Relaxed crystal structures

Cu2As4S3Cl2 (P21/m), relaxed in r2SCAN+rVV10:
{"group": "P2_1/m", "cell": {"a": 6.144, "b": 6.896, "c": 11.794, "beta": 102.91}, "sites": [["Cu", "4f", 0.0573, 0.0321, 0.1901], ["As", "2e", 0.493, 0.25, 0.898], ["As", "2e", 0.5784, 0.25, 0.5958], ["As", "4f", 0.2379, 0.0691, 0.6086], ["S", "2e", 0.7609, 0.25, 0.7866], ["S", "4f", 0.3041, -0.0023, 0.8003], ["Cl", "2e", 0.1081, 0.25, 0.0507], ["Cl", "2e", 0.2093, 0.25, 0.3512]]}

TlAsS2 (P21/c), relaxed in r2SCAN+rVV10:
{"group": "P2_1/a", "cell": {"a": 12.299, "b": 11.358, "c": 6.096, "beta": 104.61}, "sites": [["Tl", "4e", 0.0539, 0.3134, 0.1649], ["Tl", "4e", 0.1009, 0.057, 0.7323], ["As", "4e", 0.1941, 0.835, 0.2247], ["As", "4e", 0.1367, 0.5884, 0.5367], ["S", "4e", 0.1246, 0.3146, 0.7212], ["S", "4e", 0.1496, 0.5576, 0.1874], ["S", "4e", 0.1681, 0.7889, 0.5794], ["S", "4e", 0.1812, 0.0386, 0.2679]]}

TlHgAsS3 (Cmce), relaxed in r2SCAN+rVV10:
{"group": "Cmce", "cell": {"a": 8.156, "b": 9.095, "c": 16.226}, "sites": [["Tl", "8f", 0, 0.1627, 0.0497], ["Hg", "8e", 0.25, 0.3313, 0.25], ["As", "8f", 0, 0.0768, 0.3916], ["S", "8f", 0, 0.1402, 0.2591], ["S", "16g", 0.2191, 0.0774, 0.606]]}

TlZnAsS3 (Cmce), relaxed in r2SCAN+rVV10:
{"group": "Cmce", "cell": {"a": 7.718, "b": 9.244, "c": 15.749}, "sites": [["Tl", "8f", 0, 0.1658, 0.0491], ["Zn", "8e", 0.25, 0.3139, 0.25], ["As", "8f", 0, 0.0702, 0.3893], ["S", "8f", 0, 0.166, 0.2565], ["S", "16g", 0.231, 0.0775, 0.6183]]}

TlBeAsS3 (Cmce), relaxed in r2SCAN+rVV10:
{"group": "Cmce", "cell": {"a": 7.212, "b": 9.386, "c": 15.346}, "sites": [["Tl", "8f", 0, 0.1692, 0.0507], ["Be", "8e", 0.25, 0.3174, 0.25], ["As", "8f", 0, 0.0691, 0.3844], ["S", "8f", 0, 0.1919, 0.2547], ["S", "16g", 0.2438, 0.0757, 0.6309]]}

TlCdAsS3 (Cmce), relaxed in r2SCAN+rVV10:
{"group": "Cmce", "cell": {"a": 8.058, "b": 8.867, "c": 16.708}, "sites": [["Tl", "8f", 0, 0.1646, 0.0474], ["Cd", "8e", 0.25, 0.3289, 0.25], ["As", "8f", 0, 0.0798, 0.3901], ["S", "8f", 0, 0.142, 0.2593], ["S", "16g", 0.2218, 0.0761, 0.6083]]}

PbCuAsS3 (Pmn21), relaxed in r2SCAN+rVV10:
{"group": "Pmn2_1", "cell": {"a": 7.597, "b": 8.057, "c": 8.776}, "sites": [["Pb", "2a", 0, 0.0808, 0.995], ["Pb", "2a", 0, 0.4442, 0.6891], ["As", "2a", 0, 0.9346, 0.5715], ["As", "2a", 0, 0.4979, 0.1572], ["Cu", "4b", 0.2406, 0.2756, 0.424], ["S", "2a", 0, 0.2493, 0.2772], ["S", "2a", 0, 0.7796, 0.7918], ["S", "4b", 0.2294, 0.1054, 0.635], ["S", "4b", 0.2747, 0.5539, 0.492]]}

TlAl2AsS2 (P-4m2), relaxed in r2SCAN+rVV10:
{"group": "P-4m2", "cell": {"a": 3.791, "c": 9.59}, "sites": [["As", "1a", 0, 0, 0], ["Tl", "1d", 0, 0, 0.5], ["Al", "2g", 0, 0.5, 0.1536], ["S", "2f", 0.5, 0.5, 0.2911]]}

TlAl4As3S2 (P-4m2), relaxed in r2SCAN+rVV10:
{"group": "P-4m2", "cell": {"a": 3.887, "c": 15.189}, "sites": [["As", "1a", 0, 0, 0], ["Al", "2g", 0, 0.5, 0.0959], ["As", "2f", 0.5, 0.5, 0.1915], ["Al", "2g", 0, 0.5, 0.7136], ["S", "2e", 0, 0, 0.3708], ["Tl", "1c", 0.5, 0.5, 0.5]]}

TlAl4As3S2 (P-4m2), relaxed in r2SCAN+rVV10:
{"group": "P-4m2", "cell": {"a": 3.884, "c": 30.399}, "sites": [["Al", "1a", 0, 0, 0], ["As", "2g", 0, 0.5, 0.9521], ["Al", "2f", 0.5, 0.5, 0.0959], ["As", "2g", 0, 0.5, 0.1438], ["Al", "2e", 0, 0, 0.1917], ["As", "2g", 0, 0.5, 0.7605], ["Al", "2f", 0.5, 0.5, 0.287], ["S", "2g", 0, 0.5, 0.3292], ["Tl", "2g", 0, 0.5, 0.6061], ["S", "2g", 0, 0.5, 0.4583], ["Al", "1d", 0, 0, 0.5]]}

TlGa4As3S2 (P-4m2), relaxed in r2SCAN+rVV10:
{"group": "P-4m2", "cell": {"a": 3.891, "c": 15.105}, "sites": [["As", "1a", 0, 0, 0], ["Ga", "2g", 0, 0.5, 0.0956], ["As", "2f", 0.5, 0.5, 0.1907], ["Ga", "2g", 0, 0.5, 0.7145], ["S", "2e", 0, 0, 0.3732], ["Tl", "1c", 0.5, 0.5, 0.5]]}

TlAl4As3S2 (I41md), relaxed in r2SCAN+rVV10:
{"group": "I4_1md", "cell": {"a": 3.898, "c": 62.094}, "sites": [["As", "4a", 0, 0, 0], ["As", "4a", 0, 0, 0.5467], ["As", "4a", 0, 0, 0.4533], ["Al", "4a", 0, 0, 0.7732], ["Al", "4a", 0, 0, 0.2265], ["Al", "4a", 0, 0, 0.3197], ["Al", "4a", 0, 0, 0.68], ["S", "4a", 0, 0, 0.0906], ["S", "4a", 0, 0, 0.9098], ["Tl", "4a", 0, 0, 0.6204]]}

TlSc2AsS2 (P-3m1), relaxed in r2SCAN:
{"group": "P-3m1", "cell": {"a": 3.828, "c": 10.62}, "sites": [["As", "1a", 0, 0, 0], ["Tl", "1b", 0, 0, 0.5], ["Sc", "2d", "1/3", "2/3", 0.1531], ["S", "2d", "1/3", "2/3", 0.7179]]}

CuAsS (Pnma), relaxed in r2SCAN+rVV10:
{"group": "Pnma", "cell": {"a": 11.297, "b": 3.75, "c": 5.385}, "sites": [["Cu", "4c", 0.1741, 0.25, 0.0669], ["As", "4c", 0.0139, 0.25, 0.3485], ["S", "4c", 0.1684, 0.75, 0.8271]]}

TlCdAsS3 (Pmn21), relaxed in r2SCAN+rVV10:
{"group": "Pmn2_1", "cell": {"a": 8.358, "b": 8.617, "c": 9}, "sites": [["Tl", "2a", 0, 0.1079, 0.985], ["Tl", "2a", 0, 0.4199, 0.7372], ["As", "2a", 0, 0.9333, 0.5932], ["As", "2a", 0, 0.5051, 0.1864], ["Cd", "4b", 0.2458, 0.2596, 0.4513], ["S", "2a", 0, 0.2622, 0.2905], ["S", "2a", 0, 0.7719, 0.796], ["S", "4b", 0.2167, 0.0734, 0.6645], ["S", "4b", 0.2894, 0.5402, 0.5357]]}

TlCdAsS3 (C2/m), relaxed in r2SCAN+rVV10:
{"group": "C2/m", "cell": {"a": 8.183, "b": 7.793, "c": 9.418, "beta": 99}, "sites": [["Tl", "4i", 0.1957, 0, 0.5906], ["Cd", "4g", 0, 0.2353, 0], ["As", "4i", 0.3381, 0, 0.2622], ["S", "4i", 0.2491, 0, 0.0215], ["S", "8j", 0.0126, 0.2734, 0.2719]]}
